Relaxed surfaces of Si15Ge2GaTe2 (Cmc21)

Miller indices refer to the conventional cell with roughly a = 3.9 Å, b = 13.0 Å, c = 71.1 Å. A slab's termination, or an adsorbate's site, needn't be the most stable one. Unless it was free, the lattice is the bulk crystal's, which may come from another functional.

A (001) slab (4 Ga, 8 Ge, 60 Si and 8 Te atoms), relaxed in r2SCAN+D4 with the first 70 atoms held:
80
Lattice="3.8659 0 0 1.9329 6.4688 0 0 0 82.7603" pbc="T T F"
Si 1.933 6.013 12.052
Ge 3.866 1.872 12.474
Si 1.933 2.49 13.718
Si 1.933 4.817 14.08
Si 3.866 5.426 15.297
Si 1.933 1.29 15.735
Si 3.866 1.884 16.95
Si 3.866 4.228 17.334
Si 1.933 4.822 18.556
Si 3.866 0.69 18.98
Si 1.933 1.284 20.197
Si 1.933 3.626 20.591
Si 3.866 4.219 21.812
Si 1.933 0.089 22.228
Si 3.866 0.683 23.447
Si 3.866 3.024 23.845
Si 1.933 3.618 25.064
Si 1.933 5.956 25.479
Si 1.933 0.081 26.699
Si 1.933 2.423 27.097
Si 3.866 3.016 28.315
Si 3.866 5.354 28.733
Si 1.933 5.949 29.953
Si 3.866 1.822 30.346
Si 1.933 2.416 31.563
Si 1.933 4.75 31.988
Si 3.866 5.36 33.202
Si 1.933 1.216 33.583
Ge 3.866 1.832 34.832
Si 3.866 4.165 35.227
Ge 1.933 4.726 36.496
Ga 3.866 0.628 36.926
Si 1.933 3.623 38.591
Te 1.933 1.103 38.673
Te 3.866 4.238 40.118
Te 3.866 0.512 42.642
Te 3.866 3.86 44.157
Si 3.866 6.384 44.185
Ga 1.933 3.394 45.899
Ge 1.933 1.016 46.289
Si 3.866 0.456 47.564
Ge 1.933 4.596 47.986
Si 3.866 3.979 49.23
Si 3.866 1.652 49.593
Si 1.933 1.042 50.81
Si 3.866 5.179 51.247
Si 1.933 4.584 52.462
Si 1.933 2.241 52.847
Si 3.866 1.647 54.068
Si 1.933 5.779 54.492
Si 3.866 5.185 55.709
Si 3.866 2.843 56.103
Si 1.933 2.249 57.324
Si 3.866 6.38 57.741
Si 1.933 5.786 58.959
Si 1.933 3.445 59.357
Si 3.866 2.851 60.577
Si 3.866 0.512 60.992
Si 3.866 6.387 62.211
Si 3.866 4.046 62.609
Si 1.933 3.452 63.827
Si 1.933 1.114 64.245
Si 3.866 0.52 65.466
Si 1.933 4.647 65.858
Si 3.866 4.053 67.075
Si 3.866 1.718 67.501
Si 1.933 1.109 68.715
Si 3.866 5.253 69.095
Ge 1.933 4.637 70.344
Si 1.933 2.304 70.739
Te 1.933 5.965 7.149
Te 1.933 2.606 8.638
Si 1.933 0.087 8.685
Ga 3.866 3.075 10.382
Ge 3.866 5.451 10.781
Ge 3.866 1.744 72.012
Ga 1.933 5.841 72.433
Si 3.866 2.849 74.109
Te 3.866 5.368 74.175
Te 1.933 2.254 75.643

A (010) slab (8 Ga, 16 Ge, 120 Si and 16 Te atoms), relaxed in r2SCAN+D4 with the first 60 atoms held:
160
Lattice="3.8659 0 0 0 71.0246 0 0 0 26.8775" pbc="T T F"
Si 1.933 26.104 11.247
Ge 1.933 30.625 11.22
Si 1.933 8.199 11.313
Si 1.933 12.668 11.319
Te 1.933 38.24 11.307
Si 1.933 43.33 11.42
Si 1.933 56.716 11.488
Si 1.933 61.178 11.494
Ge 0 4.905 11.948
Si 0 9.413 11.923
Si 0 22.845 11.851
Si 0 27.321 11.856
Ge 0 42.081 12.036
Si 0 46.567 12.026
Si 0 59.963 12.089
Ge 0 64.439 12.077
Te 1.933 1.283 12.435
Si 1.933 24.067 12.445
Si 1.933 6.174 12.508
Si 1.933 19.589 12.454
Si 1.933 45.351 12.62
Si 1.933 49.817 12.627
Si 1.933 63.195 12.694
Te 1.933 68.269 12.813
Si 0 20.81 13.047
Si 0 2.81 13.05
Si 0 16.337 13.055
Si 0 48.599 13.221
Si 0 53.068 13.228
Ga 0 66.527 13.279
Si 1.933 17.556 13.649
Ga 1.933 31.014 13.599
Si 1.933 13.086 13.657
Si 1.933 38.323 13.827
Si 1.933 51.849 13.822
Si 1.933 56.322 13.83
Te 0 32.756 14.064
Si 0 27.683 14.184
Si 0 9.838 14.257
Si 0 14.304 14.25
Te 0 36.795 14.442
Si 0 41.686 14.37
Si 0 55.102 14.424
Si 0 59.579 14.432
Ge 1.933 6.569 14.841
Si 1.933 24.451 14.789
Ge 1.933 28.927 14.801
Si 1.933 11.055 14.851
Ge 1.933 40.417 14.93
Si 1.933 44.925 14.955
Si 1.933 58.357 15.026
Si 1.933 62.833 15.021
Si 0 21.204 15.389
Si 0 25.666 15.383
Si 0 7.818 15.457
Te 0 2.728 15.571
Si 0 43.711 15.565
Si 0 48.18 15.559
Si 0 61.616 15.631
Ge 0 66.137 15.658
Si 0 13.825 6.921
Si 0 38.518 6.897
Si 0 55.766 7.175
Si 1.933 27.259 7.343
Si 0 16.562 7.373
Te 1.933 32.39 7.407
Ga 0 30.584 7.514
Si 0 52.966 7.475
Te 1.933 37.067 7.702
Si 1.933 15 7.898
Si 1.933 54.517 8.075
Te 1.933 3.503 8.199
Si 0 45.052 8.207
Si 1.933 10.527 8.326
Si 0 11.79 8.275
Ge 0 28.332 8.324
Ge 0 40.489 8.336
Si 1.933 41.812 8.433
Si 1.933 59.147 8.439
Si 0 57.868 8.484
Ge 1.933 66.058 8.798
Ge 0 6.91 8.894
Si 1.933 8.268 8.901
Si 1.933 20.908 8.878
Si 0 24.243 9.049
Si 1.933 25.533 8.974
Si 1.933 44.014 9.134
Si 1.933 61.394 9.118
Si 0 62.679 9.053
Ga 0 4.465 9.529
Si 0 17.719 9.527
Si 0 22.028 9.514
Si 0 51.659 9.581
Te 0 69.564 9.554
Si 0 46.914 9.669
Si 1.933 48.216 9.659
Si 0 64.902 9.688
Si 1.933 32.704 10.025
Si 1.933 18.948 10.114
Si 1.933 14.693 10.209
Si 1.933 50.448 10.234
Si 1.933 68.03 10.189
Te 0 34.299 10.435
Si 1.933 54.672 10.404
Si 0 29.344 10.57
Si 0 11.462 10.733
Si 0 15.809 10.84
Ga 0 39.992 10.798
Si 0 57.922 10.913
Si 0 53.518 10.989
Si 1.933 18.005 15.888
Si 1.933 22.41 15.964
Si 1.933 51.321 16.038
Ga 1.933 4.479 16.08
Si 1.933 46.974 16.145
Si 1.933 64.856 16.307
Te 1.933 69.811 16.443
Si 0 19.16 16.474
Si 0 14.935 16.643
Si 0 32.518 16.688
Si 0 50.205 16.668
Si 0 54.461 16.764
Si 0 68.217 16.853
Si 1.933 11.402 17.209
Si 0 12.704 17.219
Si 1.933 29.39 17.189
Si 1.933 16.147 17.297
Te 1.933 34.052 17.323
Ga 1.933 39.977 17.349
Si 1.933 53.231 17.351
Si 1.933 57.54 17.363
Si 0 8.501 17.744
Si 0 25.882 17.759
Si 1.933 27.167 17.824
Si 1.933 59.756 17.828
Si 0 61.045 17.903
Ge 1.933 42.422 17.983
Si 0 43.78 17.976
Si 0 56.421 17.999
Ge 0 30.545 18.079
Si 0 6.3 18.444
Si 1.933 22.356 18.394
Si 0 23.635 18.439
Ge 1.933 4.977 18.541
Si 0 46.039 18.552
Si 1.933 47.302 18.603
Ge 1.933 63.844 18.554
Si 1.933 9.539 18.67
Te 0 39.015 18.679
Si 0 19.005 18.802
Si 0 50.512 18.979
Te 0 1.555 19.176
Si 1.933 17.454 19.402
Ga 1.933 66.096 19.363
Si 1.933 52.074 19.505
Si 0 62.771 19.534
Te 0 67.902 19.471
Si 1.933 20.254 19.702
Si 1.933 3.006 19.98
Si 1.933 49.337 19.956

A (010) slab (8 Ga, 16 Ge, 120 Si and 16 Te atoms), relaxed in r2SCAN+D4 with the first 60 atoms held:
160
Lattice="3.8659 0 0 0 71.0246 0 0 0 26.8775" pbc="T T F"
Si 1.933 26.104 11.247
Ge 1.933 30.625 11.22
Si 1.933 8.199 11.313
Si 1.933 12.668 11.319
Te 1.933 38.24 11.307
Si 1.933 43.33 11.42
Si 1.933 56.716 11.488
Si 1.933 61.178 11.494
Ge 0 4.905 11.948
Si 0 9.413 11.923
Si 0 22.845 11.851
Si 0 27.321 11.856
Ge 0 42.081 12.036
Si 0 46.567 12.026
Si 0 59.963 12.089
Ge 0 64.439 12.077
Te 1.933 1.283 12.435
Si 1.933 24.067 12.445
Si 1.933 6.174 12.508
Si 1.933 19.589 12.454
Si 1.933 45.351 12.62
Si 1.933 49.817 12.627
Si 1.933 63.195 12.694
Te 1.933 68.269 12.813
Si 0 20.81 13.047
Si 0 2.81 13.05
Si 0 16.337 13.055
Si 0 48.599 13.221
Si 0 53.068 13.228
Ga 0 66.527 13.279
Si 1.933 17.556 13.649
Ga 1.933 31.014 13.599
Si 1.933 13.086 13.657
Si 1.933 38.323 13.827
Si 1.933 51.849 13.822
Si 1.933 56.322 13.83
Te 0 32.756 14.064
Si 0 27.683 14.184
Si 0 9.838 14.257
Si 0 14.304 14.25
Te 0 36.795 14.442
Si 0 41.686 14.37
Si 0 55.102 14.424
Si 0 59.579 14.432
Ge 1.933 6.569 14.841
Si 1.933 24.451 14.789
Ge 1.933 28.927 14.801
Si 1.933 11.055 14.851
Ge 1.933 40.417 14.93
Si 1.933 44.925 14.955
Si 1.933 58.357 15.026
Si 1.933 62.833 15.021
Si 0 21.204 15.389
Si 0 25.666 15.383
Si 0 7.818 15.457
Te 0 2.728 15.571
Si 0 43.711 15.565
Si 0 48.18 15.559
Si 0 61.616 15.631
Ge 0 66.137 15.658
Si 0 38.471 6.885
Si 0 13.801 6.977
Si 0 55.77 7.203
Si 1.933 27.317 7.33
Si 0 16.577 7.362
Te 1.933 32.445 7.407
Ga 0 30.642 7.525
Si 0 52.95 7.477
Te 1.933 37.036 7.73
Si 1.933 15.014 7.895
Si 1.933 54.508 8.073
Si 1.933 10.477 8.243
Si 0 45.018 8.231
Te 1.933 3.411 8.254
Si 0 11.739 8.302
Ge 0 28.383 8.317
Ge 0 40.452 8.308
Si 1.933 41.767 8.413
Si 1.933 59.163 8.392
Si 0 57.885 8.498
Ge 1.933 66.058 8.809
Ge 0 6.883 8.864
Si 1.933 8.244 8.9
Si 1.933 20.958 8.918
Si 1.933 25.586 8.945
Si 0 24.308 9
Si 0 62.679 9.046
Si 1.933 43.968 9.132
Si 1.933 61.397 9.116
Ga 0 4.453 9.522
Si 0 17.738 9.512
Si 0 22.094 9.527
Si 1.933 48.2 9.647
Si 0 51.644 9.584
Te 0 69.569 9.551
Si 0 46.902 9.659
Si 0 64.901 9.688
Si 1.933 32.714 10.034
Si 1.933 18.966 10.109
Si 1.933 14.699 10.213
Si 1.933 50.431 10.24
Si 1.933 68.036 10.189
Si 1.933 54.672 10.405
Te 0 34.306 10.459
Si 0 29.346 10.575
Si 0 11.463 10.74
Si 0 15.83 10.832
Ga 0 39.996 10.785
Si 0 57.921 10.917
Si 0 53.51 10.986
Si 1.933 17.998 15.892
Si 1.933 22.409 15.961
Si 1.933 51.342 16.046
Ga 1.933 4.483 16.093
Si 1.933 46.975 16.138
Si 1.933 64.859 16.302
Te 1.933 69.818 16.419
Si 0 19.159 16.473
Si 0 14.919 16.638
Si 0 32.524 16.689
Si 0 50.211 16.664
Si 0 54.479 16.769
Si 0 68.226 16.843
Si 1.933 11.39 17.218
Si 0 12.688 17.23
Si 1.933 29.389 17.19
Si 1.933 16.132 17.293
Te 1.933 34.057 17.326
Ga 1.933 39.965 17.355
Si 1.933 53.25 17.365
Si 1.933 57.606 17.35
Si 0 8.456 17.745
Si 0 25.884 17.761
Si 1.933 27.167 17.832
Si 1.933 59.82 17.877
Si 0 61.098 17.932
Ge 1.933 42.395 18.013
Si 0 43.756 17.977
Si 0 56.47 17.959
Ge 0 30.546 18.069
Si 1.933 22.373 18.38
Si 0 6.255 18.464
Si 0 23.65 18.485
Ge 1.933 4.94 18.569
Si 1.933 9.506 18.646
Te 0 38.923 18.624
Si 0 45.989 18.635
Si 1.933 47.251 18.576
Ge 1.933 63.895 18.561
Si 0 18.996 18.805
Si 0 50.526 18.983
Te 0 1.524 19.148
Si 1.933 17.437 19.401
Ga 1.933 66.154 19.352
Si 1.933 52.09 19.516
Si 0 62.829 19.548
Te 0 67.957 19.47
Si 1.933 20.258 19.675
Si 1.933 49.313 19.9
Si 1.933 2.958 19.993

A (021) slab (8 Ga, 16 Ge, 120 Si and 16 Te atoms), relaxed in r2SCAN+D4 with the first 110 atoms held:
160
Lattice="3.8659 0 0 1.9329 71.3185 0 0 0 31.9873" pbc="T T F"
Si 3.866 58.179 11.507
Si 3.866 16.394 11.59
Si 1.933 50.432 11.601
Si 3.866 27.851 11.675
Si 1.933 61.477 11.811
Si 3.866 53.724 11.905
Si 1.933 17.662 12.071
Si 3.866 64.771 12.103
Si 1.933 29.118 12.172
Si 1.933 57.017 12.209
Ge 1.933 68.119 12.437
Si 1.933 13.208 12.485
Si 3.866 60.314 12.514
Te 1.933 0.477 12.607
Si 1.933 24.66 12.573
Si 1.933 63.614 12.82
Si 3.866 14.477 12.966
Si 3.866 25.931 13.054
Si 3.866 40.253 13.137
Si 3.866 66.9 13.11
Si 1.933 70.314 13.342
Si 3.866 10.026 13.365
Si 1.933 43.653 13.372
Si 3.866 21.473 13.468
Ga 3.866 32.955 13.572
Si 3.866 46.931 13.661
Si 1.933 11.29 13.862
Si 1.933 22.742 13.948
Te 1.933 34.731 13.878
Te 1.933 38.788 13.888
Ge 3.866 42.439 14.045
Si 1.933 50.228 13.967
Ge 1.933 6.803 14.296
Si 3.866 53.522 14.271
Si 1.933 18.288 14.362
Si 1.933 45.777 14.378
Si 1.933 29.69 14.457
Si 1.933 56.815 14.575
Si 3.866 8.118 14.739
Si 3.866 49.066 14.669
Si 3.866 19.556 14.843
Si 3.866 60.104 14.879
Ge 3.866 30.985 14.958
Si 1.933 52.361 14.973
Te 3.866 3.24 15.11
Si 1.933 63.39 15.182
Si 3.866 15.106 15.256
Si 3.866 55.655 15.277
Si 3.866 26.526 15.353
Ge 3.866 66.691 15.467
Si 1.933 4.817 15.584
Si 1.933 58.946 15.581
Si 1.933 16.373 15.737
Si 1.933 27.79 15.834
Si 3.866 62.234 15.885
Te 1.933 70.571 15.853
Si 1.933 11.926 16.148
Si 1.933 23.347 16.245
Si 1.933 65.507 16.194
Si 1.933 34.932 16.393
Ga 3.866 42.226 16.446
Ga 3.866 68.878 16.474
Si 3.866 13.191 16.63
Si 3.866 24.613 16.726
Si 1.933 45.609 16.728
Te 3.866 36.523 16.849
Ge 3.866 8.723 17.027
Si 3.866 48.887 17.037
Si 3.866 20.165 17.138
Te 1.933 40.529 17.076
Si 3.866 31.617 17.239
Si 1.933 52.178 17.341
Si 1.933 10.023 17.527
Ge 3.866 44.421 17.454
Si 1.933 21.433 17.619
Si 3.866 55.471 17.645
Ge 1.933 32.937 17.68
Si 1.933 47.73 17.739
Si 1.933 58.766 17.949
Si 1.933 16.981 18.032
Si 3.866 51.019 18.043
Te 1.933 4.963 18.101
Si 1.933 28.437 18.117
Si 1.933 54.31 18.347
Si 3.866 62.064 18.253
Ga 3.866 6.746 18.415
Si 3.866 18.249 18.513
Si 1.933 65.358 18.545
Si 3.866 29.705 18.614
Si 3.866 57.604 18.651
Si 3.866 13.794 18.927
Ge 3.866 68.706 18.879
Te 3.866 1.064 19.049
Si 3.866 25.247 19.015
Si 1.933 60.901 18.956
Si 3.866 64.201 19.262
Si 1.933 15.064 19.408
Si 1.933 26.518 19.496
Si 1.933 40.84 19.579
Si 1.933 67.487 19.552
Si 1.933 10.612 19.807
Si 3.866 44.239 19.814
Si 3.866 70.901 19.784
Si 1.933 22.06 19.91
Si 1.933 47.518 20.103
Si 3.866 11.877 20.304
Te 3.866 39.375 20.33
Si 3.866 23.329 20.391
Si 3.866 50.814 20.409
Ge 1.933 43.026 20.487
Te 3.866 33.884 7.223
Ga 1.933 32.1 7.509
Si 3.866 28.782 7.607
Ge 1.933 29.917 8.494
Si 3.866 27.225 9.37
Si 3.866 22.732 9.537
Si 1.933 25.971 9.566
Si 3.866 34.298 9.837
Si 3.866 45.079 9.866
Te 1.933 35.917 10.162
Si 1.933 23.821 10.332
Ga 1.933 41.831 10.449
Te 3.866 40.016 10.491
Si 1.933 30.99 10.688
Ge 1.933 44.172 10.995
Si 3.866 51.573 10.961
Si 3.866 21.02 11.104
Si 1.933 48.204 11.116
Si 1.933 19.782 11.233
Ge 3.866 32.309 11.191
Si 3.866 46.973 11.254
Si 1.933 54.868 11.486
Si 3.866 46.375 20.624
Si 1.933 19.941 20.749
Si 1.933 53.877 20.711
Ge 3.866 7.425 20.79
Si 1.933 49.672 20.8
Si 3.866 18.704 20.877
Si 3.866 57.417 21.022
Si 1.933 56.139 21.074
Si 1.933 8.744 21.289
Si 1.933 60.383 21.318
Si 1.933 15.905 21.649
Si 3.866 52.856 21.555
Si 3.866 63.93 21.618
Si 1.933 62.645 21.664
Te 1.933 3.835 21.817
Ge 1.933 66.785 21.911
Si 3.866 5.448 22.153
Si 3.866 59.41 22.248
Si 1.933 13.754 22.414
Si 3.866 16.992 22.445
Te 3.866 70.944 22.42
Ga 1.933 69.12 22.478
Si 3.866 12.5 22.611
Si 3.866 65.841 23.013
Ge 1.933 9.81 23.485
Si 3.866 10.944 24.374
Ga 1.933 7.631 24.48
Te 3.866 5.85 24.773

A (023) slab (8 Ga, 16 Ge, 120 Si and 16 Te atoms), relaxed in r2SCAN+D4 with the first 60 atoms held:
160
Lattice="3.8659 0 0 1.9329 73.6281 0 0 0 26.634" pbc="T T F"
Si 1.933 0.747 11.031
Si 1.933 22.254 11.064
Si 3.866 65.407 11.07
Si 3.866 23.586 11.315
Si 1.933 62.106 11.347
Si 1.933 70.973 11.399
Si 3.866 13.969 11.531
Te 1.933 37.73 11.544
Ga 3.866 35.927 11.554
Si 3.866 58.809 11.624
Si 3.866 67.687 11.689
Si 1.933 15.299 11.783
Si 1.933 55.514 11.901
Te 1.933 5.236 12.029
Si 1.933 27.586 12.022
Si 1.933 64.384 11.965
Si 3.866 6.871 12.219
Si 3.866 52.221 12.178
Si 3.866 61.085 12.242
Si 3.866 28.921 12.273
Si 1.933 48.939 12.447
Si 3.866 19.276 12.501
Si 1.933 57.789 12.519
Si 1.933 20.608 12.752
Ga 3.866 45.558 12.761
Si 3.866 54.495 12.795
Ge 1.933 10.969 12.956
Si 1.933 32.868 12.997
Si 1.933 51.204 13.072
Si 3.866 12.336 13.221
Ge 3.866 34.231 13.264
Ge 3.866 47.896 13.37
Te 1.933 1.439 13.458
Si 3.866 24.605 13.461
Si 1.933 25.938 13.712
Te 1.933 43.998 13.679
Ge 1.933 71.179 13.756
Si 1.933 16.295 13.939
Si 1.933 38.368 13.986
Si 3.866 67.88 14.054
Si 3.866 17.629 14.191
Te 3.866 40.014 14.156
Si 1.933 64.592 14.331
Si 3.866 29.91 14.432
Ga 1.933 73.509 14.366
Si 3.866 61.3 14.607
Te 3.866 7.456 14.672
Ga 1.933 9.266 14.669
Si 1.933 31.238 14.686
Si 3.866 70.142 14.68
Si 1.933 21.625 14.899
Si 1.933 58.005 14.884
Si 1.933 66.865 14.948
Si 3.866 22.958 15.15
Si 3.866 54.708 15.161
Si 3.866 63.574 15.224
Si 3.866 13.316 15.363
Si 3.866 35.252 15.399
Si 1.933 51.408 15.436
Si 1.933 60.281 15.501
Te 3.866 44.414 6.699
Te 1.933 73.191 6.707
Ge 1.933 46.34 6.879
Si 1.933 22.899 7.041
Te 1.933 6.388 7.226
Si 3.866 36.519 7.302
Si 3.866 14.538 7.594
Si 1.933 66.17 7.596
Te 1.933 38.113 7.758
Ga 3.866 72.071 7.896
Si 3.866 23.8 7.992
Si 1.933 28.124 8.009
Ge 3.866 69.64 7.964
Si 1.933 59.619 8.118
Si 1.933 15.454 8.493
Si 1.933 68.351 8.465
Ga 3.866 7.264 8.553
Si 1.933 53.096 8.662
Si 3.866 63.064 8.723
Si 3.866 65.363 8.682
Si 1.933 21.349 8.818
Si 3.866 20.063 8.852
Si 3.866 29.071 8.902
Si 1.933 61.802 8.973
Si 3.866 43.523 9.111
Si 1.933 11.63 9.196
Ge 3.866 34.993 9.184
Si 3.866 58.834 9.229
Si 3.866 12.934 9.331
Si 3.866 56.537 9.28
Si 1.933 33.727 9.433
Si 1.933 46.544 9.38
Te 1.933 41.944 9.544
Si 1.933 55.276 9.532
Si 3.866 25.321 9.708
Si 3.866 50.01 9.723
Si 3.866 52.301 9.769
Si 1.933 26.642 9.864
Te 3.866 2.028 10
Si 1.933 48.79 10.074
Si 1.933 17.033 10.156
Ge 3.866 45.533 10.349
Si 3.866 18.326 10.369
Ge 3.866 72.019 10.446
Ge 3.866 8.591 10.58
Si 3.866 30.618 10.61
Si 1.933 9.962 10.789
Si 1.933 68.712 10.82
Si 1.933 31.915 10.863
Si 1.933 14.628 15.579
Ge 1.933 36.634 15.653
Si 3.866 48.125 15.673
Si 3.866 56.978 15.69
Si 1.933 26.895 15.857
Si 3.866 28.206 16.081
Si 1.933 53.773 16.105
Si 1.933 44.761 16.189
Si 3.866 50.37 16.339
Si 3.866 18.545 16.359
Si 1.933 19.863 16.511
Te 1.933 3.185 16.634
Ge 1.933 47.117 16.648
Si 1.933 32.252 16.799
Ge 1.933 73.414 16.848
Ge 1.933 10.326 16.871
Si 3.866 11.716 17.039
Si 3.866 33.594 17.053
Si 3.866 69.806 17.11
Si 3.866 72.101 17.15
Te 3.866 43.538 17.276
Si 1.933 66.736 17.28
Si 3.866 23.896 17.396
Si 1.933 25.183 17.414
Si 3.866 65.437 17.536
Si 1.933 15.63 17.747
Si 3.866 63.159 17.715
Si 3.866 2.024 17.843
Si 3.866 29.79 17.769
Ga 1.933 37.729 17.867
Si 1.933 60.059 17.873
Si 3.866 16.914 18.026
Si 3.866 56.529 18.016
Si 1.933 21.407 18.209
Si 1.933 55.185 18.16
Si 1.933 68.947 18.181
Si 3.866 58.837 18.344
Ga 1.933 48.714 18.537
Si 1.933 30.763 18.64
Si 3.866 50.033 18.696
Si 1.933 62.285 18.736
Te 3.866 39.082 18.768
Si 1.933 13.59 18.892
Ge 1.933 35.431 18.991
Si 3.866 22.313 19.14
Si 1.933 53.093 19.084
Si 1.933 9.615 19.165
Ge 3.866 12.275 19.442
Si 3.866 34.131 19.365
Te 3.866 8.061 19.671
Si 3.866 52.097 19.799
